Relaxed surfaces of CuGaSTe (I212121)

Miller indices refer to the conventional cell with roughly a = 5.6 Å, b = 5.6 Å, c = 11.2 Å. A slab's termination, or an adsorbate's site, needn't be the most stable one. Unless it was free, the lattice is the bulk crystal's, which may come from another functional.

A (102) slab (12 Cu, 12 Ga, 12 S and 12 Te atoms), relaxed in r2SCAN+rVV10:
48
Lattice="5.632 0 0 0 15.9722 0 0 0 24.6619" pbc="T T F"
Te 2.823 12.928 6.938
Te 2.767 5.023 6.961
S 2.843 8.768 7.276
S 2.796 0.727 7.531
Cu 3.617 2.781 7.712
Cu 4.035 7.004 7.945
Ga 3.707 10.676 7.857
Ga 3.833 14.85 8.339
Cu 1.522 8.722 9.132
Ga 1.616 5.045 9.227
Ga 1.364 0.944 9.317
Te 5.549 3.036 9.322
Te 0.174 10.941 9.332
Cu 1.749 13.084 9.317
S 0.118 6.891 9.375
S 0.219 14.841 9.372
Cu 4.245 14.707 11.012
Ga 4.303 6.773 11.198
Te 2.975 0.942 11.344
S 2.879 4.926 11.262
S 2.954 12.788 11.293
Te 2.766 8.886 11.396
Ga 4.373 10.906 11.496
Cu 4.332 3.139 11.57
Cu 1.516 4.618 13.092
Ga 1.557 12.824 13.166
Te 0.159 6.815 13.318
Te 5.582 14.844 13.266
S 0.063 2.831 13.4
S 0.138 10.942 13.369
Ga 1.487 0.985 13.464
Cu 1.429 9.022 13.65
S 2.934 0.866 15.287
Te 2.733 4.722 15.34
Ga 4.18 6.814 15.345
S 3.035 8.889 15.29
Cu 4.565 10.645 15.345
Te 2.99 12.789 15.33
Ga 4.432 2.713 15.435
Cu 4.338 15.008 15.53
Ga 1.017 8.88 16.323
Cu 1.219 0.754 16.717
Ga 0.891 13.054 16.805
Cu 0.801 4.977 16.95
S 5.612 7.03 17.131
S 0.027 14.962 17.386
Te 5.583 2.735 17.701
Te 0.007 10.802 17.724

A (001) slab (12 Cu, 12 Ga, 12 S and 12 Te atoms), relaxed in r2SCAN+rVV10:
48
Lattice="5.6872 0 0 0 11.264 0 0 0 31.0795" pbc="T T F"
Te 4.708 6.137 7.137
Te 0.86 8.265 7.198
Ga 2.787 7.152 8.686
Ga 3.909 0.548 8.803
Cu 5.43 4.742 9.099
Cu 5.65 9.783 9.078
S 4.294 2.936 9.777
S 1.497 11.251 9.878
S 1.569 5.653 9.983
S 4.082 8.499 10.075
Cu 5.622 1.403 10.898
Cu 5.642 6.996 11.048
Ga 2.918 4.139 11.184
Ga 2.657 9.897 11.32
Te 4.23 0.139 12.713
Te 1.374 2.677 12.67
Te 4.22 5.726 12.758
Te 1.331 8.297 12.804
Ga 0.001 4.218 14.24
Ga 5.612 9.867 14.278
Cu 2.778 1.412 14.403
Cu 2.832 7.048 14.456
S 1.336 0 15.54
S 4.266 2.811 15.503
S 1.36 5.632 15.54
S 4.266 8.453 15.577
Cu 2.832 4.216 16.624
Cu 2.778 9.852 16.676
Ga 5.612 1.397 16.801
Ga 0.001 7.046 16.839
Te 1.331 2.967 18.276
Te 4.22 5.538 18.322
Te 1.374 8.587 18.409
Te 4.23 11.125 18.366
Ga 2.657 1.367 19.759
Ga 2.918 7.125 19.895
Cu 5.642 4.268 20.031
Cu 5.622 9.861 20.181
S 4.082 2.765 21.005
S 1.569 5.611 21.096
S 1.497 0.013 21.201
S 4.294 8.328 21.302
Cu 5.65 1.481 22.002
Cu 5.43 6.522 21.981
Ga 3.909 10.716 22.276
Ga 2.787 4.112 22.393
Te 0.86 2.999 23.881
Te 4.708 5.127 23.943

A (101) slab (8 Cu, 8 Ga, 8 S and 8 Te atoms), relaxed in r2SCAN+rVV10 with the first 11 atoms held:
32
Lattice="5.632 0 0 -2.816 6.2864 0 0 0 33.744" pbc="T T F"
S 0 5.552 14.008
Ga 1.408 3.784 14.659
Te -0.118 1.784 15.239
Ga -1.408 6.071 15.819
S 2.816 4.303 16.47
Cu 4.224 2.654 17.274
Te 2.934 0.498 17.775
Cu 1.408 4.628 18.275
S 0 2.979 19.08
Ga 1.408 1.211 19.731
Te 2.698 5.498 20.311
Te 2.485 5.68 7.134
Cu 1.481 0.718 7.987
Cu 3.628 3.923 8.522
S 2.892 1.861 9.114
Ga 4.411 0.05 9.484
Te -0.084 4.4 10.091
Ga 1.335 2.345 10.816
S 0.005 0.546 11.433
Cu -1.34 5.21 12.169
Te 2.926 3.095 12.702
Cu 4.2 0.925 13.2
Ga -1.375 3.512 20.884
S 2.831 1.771 21.531
Cu 4.162 0.07 22.369
Te 0.094 4.171 22.879
Cu 1.673 2.177 23.504
S 0.118 0.502 23.98
Ga -1.493 4.918 24.803
Ga 3.846 0.881 25.143
Te 2.645 3.03 25.746
S 0.045 5.574 26.312
